Relaxed crystal structures

Co2FeSi (Fm-3m), relaxed in r2SCAN:
{"group": "Fm-3m", "cell": {"a": 5.6}, "sites": [["Co", "8c", 0.25, 0.25, 0.25], ["Fe", "4a", 0, 0, 0], ["Si", "4b", 0.5, 0.5, 0.5]]}

Co2TiSi (Fm-3m), relaxed in r2SCAN:
{"group": "Fm-3m", "cell": {"a": 5.714}, "sites": [["Co", "8c", 0.25, 0.25, 0.25], ["Ti", "4a", 0, 0, 0], ["Si", "4b", 0.5, 0.5, 0.5]]}
